Relaxed structures: P-6m2 NbN(10-10) on I-4 InPS4(100)

6 cells of NbN(10-10) on 1 of InPS4(100), with [0001] along [010]; the film is strained by +2.4% and −1.9% in the plane and −0.2% along its normal. The learned potential PET-MAD placed the film on the substrate, for up to three pairs of terminations. DFT then relaxed up to 6 Å on each side of the interface, with the rest of the substrate held and the rest of the film rigid, and the same atoms of each slab alone.

The interface (7 In, 30 N, 30 Nb, 7 P and 28 S atoms), relaxed in r2SCAN+rVV10:
102
Lattice="5.6373 0 0 0 9.0581 0 0 0 48" pbc="T T F"
S 3.793 7.943 7.454
S 1.341 5.667 7.608
P 2.586 6.724 8.611
In 5.181 8.206 9.456
S 4.073 5.721 9.767
S 1.815 7.907 10.165
S 1.068 3.353 10.269
S 4.233 1.205 10.528
P 5.627 2.244 11.609
In 2.818 4.534 11.611
S 1.331 1.145 12.684
S 4.546 3.345 12.964
S 3.909 7.874 13.086
S 1.47 5.713 13.344
In 0 0 14.434
P 2.819 6.794 14.434
S 4.167 5.713 15.525
S 1.728 7.874 15.783
S 1.091 3.345 15.904
S 4.289 1.184 16.162
P 0 2.265 17.253
In 2.819 4.529 17.253
S 1.349 1.184 18.344
S 4.546 3.345 18.602
S 3.909 7.874 18.723
S 1.47 5.713 18.981
In 0 0 20.072
P 2.819 6.794 20.072
S 4.167 5.713 21.162
S 1.734 7.893 21.42
S 1.074 3.441 21.582
S 4.308 1.19 21.803
P 0.016 2.276 22.903
In 2.84 4.563 22.948
S 1.427 1.218 23.94
S 4.562 3.331 24.285
S 3.858 7.869 24.302
S 1.567 5.723 24.795
In 0.468 8.242 25.04
P 3.08 6.746 25.908
S 4.347 5.698 26.92
S 1.881 8.04 27.013
N 0.047 1.042 29.718
N 2.869 1.05 29.735
N 0.05 4.064 29.718
N 2.859 4.057 29.736
N 0.051 7.092 29.751
N 2.869 7.087 29.761
Nb 1.458 2.557 30.313
Nb 4.274 2.558 30.315
Nb 1.456 5.574 30.326
Nb 4.275 5.575 30.285
Nb 1.455 8.599 30.321
Nb 4.276 8.597 30.328
N 0.046 2.557 32.072
N 2.867 2.557 32.078
N 0.046 5.573 32.072
N 2.866 5.573 32.076
N 0.048 8.598 32.081
N 2.866 8.597 32.084
Nb 1.456 1.048 32.908
Nb 4.275 1.049 32.91
Nb 1.456 4.065 32.907
Nb 4.275 4.066 32.905
Nb 1.456 7.083 32.91
Nb 4.275 7.082 32.908
N 0.047 1.047 34.616
N 2.866 1.047 34.616
N 0.047 4.067 34.616
N 2.866 4.067 34.616
N 0.047 7.086 34.616
N 2.866 7.086 34.616
Nb 1.456 2.557 35.459
Nb 4.275 2.557 35.459
Nb 1.456 5.576 35.459
Nb 4.275 5.576 35.459
Nb 1.456 8.595 35.459
Nb 4.275 8.595 35.459
N 0.043 2.562 37.166
N 2.861 2.562 37.166
N 0.043 5.581 37.166
N 2.861 5.581 37.166
N 0.043 8.601 37.166
N 2.861 8.601 37.166
Nb 1.455 1.053 38.018
Nb 4.274 1.053 38.018
Nb 1.455 4.072 38.018
Nb 4.274 4.072 38.018
Nb 1.455 7.092 38.018
Nb 4.274 7.092 38.018
N 0.046 1.054 39.715
N 2.865 1.054 39.715
N 0.046 4.073 39.715
N 2.865 4.073 39.715
N 0.046 7.093 39.715
N 2.865 7.093 39.715
Nb 1.457 2.563 40.531
Nb 4.276 2.563 40.531
Nb 1.457 5.582 40.531
Nb 4.276 5.582 40.531
Nb 1.457 8.602 40.531
Nb 4.276 8.602 40.531

The strained slab of P-6m2 NbN(10-10) alone (30 N and 30 Nb atoms), relaxed in r2SCAN+rVV10:
60
Lattice="5.6373 0 0 0 9.0581 0 0 0 24" pbc="T T F"
N 0.045 1.048 6.622
N 2.863 1.048 6.622
N 0.045 4.067 6.622
N 2.863 4.067 6.622
N 0.045 7.087 6.622
N 2.863 7.087 6.622
Nb 1.454 2.558 7.208
Nb 4.272 2.558 7.208
Nb 1.454 5.577 7.208
Nb 4.272 5.577 7.208
Nb 1.454 8.596 7.208
Nb 4.272 8.596 7.208
N 0.045 2.558 8.969
N 2.863 2.558 8.969
N 0.045 5.577 8.969
N 2.863 5.577 8.969
N 0.045 8.597 8.969
N 2.863 8.597 8.969
Nb 1.454 1.048 9.801
Nb 4.273 1.048 9.801
Nb 1.454 4.067 9.801
Nb 4.273 4.067 9.801
Nb 1.454 7.087 9.801
Nb 4.273 7.087 9.801
N 0.045 1.05 11.509
N 2.863 1.05 11.509
N 0.045 4.069 11.509
N 2.863 4.069 11.509
N 0.045 7.088 11.509
N 2.863 7.088 11.509
Nb 1.454 2.559 12.352
Nb 4.272 2.559 12.352
Nb 1.454 5.578 12.352
Nb 4.272 5.578 12.352
Nb 1.454 8.598 12.352
Nb 4.272 8.598 12.352
N 0.04 2.564 14.059
N 2.859 2.564 14.059
N 0.04 5.584 14.059
N 2.859 5.584 14.059
N 0.04 8.603 14.059
N 2.859 8.603 14.059
Nb 1.453 1.055 14.911
Nb 4.272 1.055 14.911
Nb 1.453 4.075 14.911
Nb 4.272 4.075 14.911
Nb 1.453 7.094 14.911
Nb 4.272 7.094 14.911
N 0.044 1.056 16.608
N 2.862 1.056 16.608
N 0.044 4.076 16.608
N 2.862 4.076 16.608
N 0.044 7.095 16.608
N 2.862 7.095 16.608
Nb 1.455 2.565 17.424
Nb 4.274 2.565 17.424
Nb 1.455 5.585 17.424
Nb 4.274 5.585 17.424
Nb 1.455 8.604 17.424
Nb 4.274 8.604 17.424
